Relaxed crystal structures

MgV6O15 (Cm), relaxed in r2SCAN:
{"group": "Cm", "cell": {"a": 15.213, "b": 3.617, "c": 10.192, "beta": 107.85}, "sites": [["Mg", "2a", -0.0043, 0, 0.0029], ["V", "2a", 0.089, 0, 0.5738], ["V", "2a", 0.1473, 0, 0.2724], ["V", "2a", 0.3033, 0, 0.5558], ["V", "2a", 0.5372, 0, 0.7764], ["V", "2a", 0.7192, 0, 0.0878], ["V", "2a", 0.7627, 0, 0.7814], ["O", "2a", 0.0357, 0, 0.204], ["O", "2a", 0.058, 0, 0.7595], ["O", "2a", 0.1631, 0, 0.4619], ["O", "2a", 0.1798, 0, 0.0969], ["O", "2a", 0.241, 0, 0.7356], ["O", "2a", 0.3156, 0, 0.4072], ["O", "2a", 0.4269, 0, 0.6749], ["O", "2a", 0.5275, 0, 0.9429], ["O", "2a", 0.6092, 0, 0.6368], ["O", "2a", 0.6802, 0, 0.2563], ["O", "2a", 0.6929, 0, 0.9024], ["O", "2a", 0.7917, 0, 0.6032], ["O", "2a", 0.8271, 0, 0.1407], ["O", "2a", 0.866, 0, 0.8899], ["O", "2a", 0.9898, 0, 0.4681]]}

MgVRu2 (Fm-3m), relaxed in r2SCAN:
{"group": "Fm-3m", "cell": {"a": 6.041}, "sites": [["Mg", "4a", 0, 0, 0], ["V", "4b", 0.5, 0.5, 0.5], ["Ru", "8c", 0.25, 0.25, 0.25]]}

Mg2VIr3 (P4/mmm), relaxed in r2SCAN:
{"group": "P4/mmm", "cell": {"a": 3.033, "c": 9.342}, "sites": [["V", "1a", 0, 0, 0], ["Mg", "2g", 0, 0, 0.3373], ["Ir", "2h", 0.5, 0.5, 0.1569], ["Ir", "1d", 0.5, 0.5, 0.5]]}

MgV2Co3Sb3 (Imm2), relaxed in r2SCAN:
{"group": "Imm2", "cell": {"a": 4.13, "b": 12.305, "c": 5.808}, "sites": [["Mg", "2a", 0, 0, 0], ["V", "4d", 0, 0.3336, 0.0169], ["Sb", "2a", 0, 0, 0.4989], ["Sb", "4d", 0, 0.3374, 0.5182], ["Co", "2b", 0, 0.5, 0.228], ["Co", "4d", 0, 0.1762, 0.2752]]}

MgV2Ir3Sb3 (Imm2), relaxed in r2SCAN:
{"group": "Imm2", "cell": {"a": 4.335, "b": 12.91, "c": 6.077}, "sites": [["Mg", "2a", 0, 0, 0], ["V", "4d", 0, 0.3321, 0.0144], ["Sb", "2a", 0, 0, 0.4956], ["Sb", "4d", 0, 0.3413, 0.5185], ["Ir", "2b", 0, 0.5, 0.2293], ["Ir", "4d", 0, 0.1774, 0.2746]]}

MgTaVIr3Sb3 (Cm), relaxed in r2SCAN:
{"group": "Im", "cell": {"a": 13.047, "b": 4.371, "c": 6.138, "beta": 90.04}, "sites": [["Mg", "2a", 0, 0, 0], ["V", "2a", 0.3328, 0, 0.0144], ["Ta", "2a", 0.6684, 0, 0.0103], ["Sb", "2a", -0.0002, 0, 0.4972], ["Sb", "2a", 0.3421, 0, 0.5203], ["Sb", "2a", 0.6588, 0, 0.5114], ["Ir", "2a", 0.4969, 0, 0.2301], ["Ir", "2a", 0.1784, 0, 0.2695], ["Ir", "2a", 0.8249, 0, 0.2774]]}

MgNbVIr3Sb3 (Cm), relaxed in r2SCAN:
{"group": "Im", "cell": {"a": 13.049, "b": 4.371, "c": 6.139, "beta": 90.09}, "sites": [["Mg", "2a", 0, 0, 0], ["V", "2a", 0.3331, 0, 0.0148], ["Nb", "2a", 0.6687, 0, 0.0097], ["Sb", "2a", 0.0005, 0, 0.497], ["Sb", "2a", 0.3422, 0, 0.5204], ["Sb", "2a", 0.6591, 0, 0.5106], ["Ir", "2a", 0.4962, 0, 0.2304], ["Ir", "2a", 0.179, 0, 0.2671], ["Ir", "2a", 0.8259, 0, 0.2783]]}

MgTaVCoIr2Sb3 (Cm), relaxed in r2SCAN:
{"group": "Im", "cell": {"a": 12.809, "b": 4.309, "c": 6.088, "beta": 90.37}, "sites": [["Mg", "2a", 0, 0, 0], ["V", "2a", 0.3306, 0, 0.0107], ["Ta", "2a", 0.6695, 0, 0.0184], ["Sb", "2a", -0.0075, 0, 0.4905], ["Sb", "2a", 0.3411, 0, 0.5384], ["Sb", "2a", 0.6653, 0, 0.5062], ["Ir", "2a", 0.4947, 0, 0.2334], ["Ir", "2a", 0.1778, 0, 0.2723], ["Co", "2a", 0.8231, 0, 0.2774]]}

MgV2Pt3Ge3 (Imm2), relaxed in SCAN:
{"group": "Imm2", "cell": {"a": 4.162, "b": 12.453, "c": 5.821}, "sites": [["Mg", "2a", 0, 0, 0], ["V", "4d", 0, 0.333, 0.0031], ["Ge", "2a", 0, 0, 0.4927], ["Ge", "4d", 0, 0.3397, 0.5073], ["Pt", "2b", 0, 0.5, 0.2268], ["Pt", "4d", 0, 0.175, 0.2649]]}

MgTaVPt3Ge3 (Cm), relaxed in r2SCAN:
{"group": "Im", "cell": {"a": 12.699, "b": 4.244, "c": 5.918, "beta": 90.06}, "sites": [["Mg", "2a", 0, 0, 0], ["V", "2a", 0.3342, 0, 0.0019], ["Ta", "2a", 0.6675, 0, 0.0013], ["Ge", "2a", 0.0004, 0, 0.4946], ["Ge", "2a", 0.3406, 0, 0.5099], ["Ge", "2a", 0.6606, 0, 0.5007], ["Pt", "2a", 0.4965, 0, 0.2294], ["Pt", "2a", 0.1767, 0, 0.2555], ["Pt", "2a", 0.8281, 0, 0.2697]]}

MgTaVRh3Sb3 (Cm), relaxed in SCAN:
{"group": "Im", "cell": {"a": 12.902, "b": 4.32, "c": 6.064, "beta": 90.05}, "sites": [["Mg", "2a", 0, 0, 0], ["V", "2a", 0.3333, 0, 0.0132], ["Ta", "2a", 0.6677, 0, 0.01], ["Sb", "2a", -0.0003, 0, 0.4977], ["Sb", "2a", 0.3406, 0, 0.5187], ["Sb", "2a", 0.6602, 0, 0.5112], ["Rh", "2a", 0.4973, 0, 0.2311], ["Rh", "2a", 0.1773, 0, 0.2684], ["Rh", "2a", 0.8253, 0, 0.2754]]}

MgTaVRhIr2Sb3 (Cm), relaxed in r2SCAN:
{"group": "Im", "cell": {"a": 13.022, "b": 4.37, "c": 6.121, "beta": 90.15}, "sites": [["Mg", "2a", 0, 0, 0], ["V", "2a", 0.3338, 0, 0.014], ["Ta", "2a", 0.6687, 0, 0.0116], ["Sb", "2a", 0.0013, 0, 0.4968], ["Sb", "2a", 0.3409, 0, 0.5186], ["Sb", "2a", 0.6595, 0, 0.5159], ["Ir", "2a", 0.4974, 0, 0.2303], ["Rh", "2a", 0.1781, 0, 0.2703], ["Ir", "2a", 0.8252, 0, 0.2783]]}

MgTaVCoIr2Sb3 (Pna21), relaxed in r2SCAN:
{"group": "Pna2_1", "cell": {"a": 6.593, "b": 7.558, "c": 12.72}, "sites": [["Mg", "4a", 0.0182, 0.7174, 0.0833], ["V", "4a", 0.0341, 0.7001, 0.4013], ["Ta", "4a", 0.0156, 0.7107, 0.7367], ["Co", "4a", 0.1125, 0.0646, 0.4], ["Ir", "4a", 0.1536, 0.0659, 0.0695], ["Ir", "4a", 0.1404, 0.0617, 0.7394], ["Sb", "4a", 0.7541, 0.1012, 0.0614], ["Sb", "4a", 0.7368, 0.1212, 0.4046], ["Sb", "4a", 0.7429, 0.1008, 0.7472]]}

MgTaVCoIr2Sb3 (Cc), relaxed in r2SCAN:
{"group": "Cc", "cell": {"a": 7.424, "b": 12.846, "c": 7.466, "beta": 109.6}, "sites": [["Mg", "4a", 0, 0.0862, 0], ["V", "4a", 0.0169, 0.4168, 0.0053], ["Ta", "4a", 0.0002, 0.7519, 0.0039], ["Co", "4a", 0.3571, 0.4077, 0.1092], ["Ir", "4a", 0.3991, 0.0811, 0.136], ["Ir", "4a", 0.3753, 0.7605, 0.1329], ["Sb", "4a", 0.7705, 0.0755, 0.2549], ["Sb", "4a", 0.7338, 0.4233, 0.2532], ["Sb", "4a", 0.7574, 0.7511, 0.2516]]}
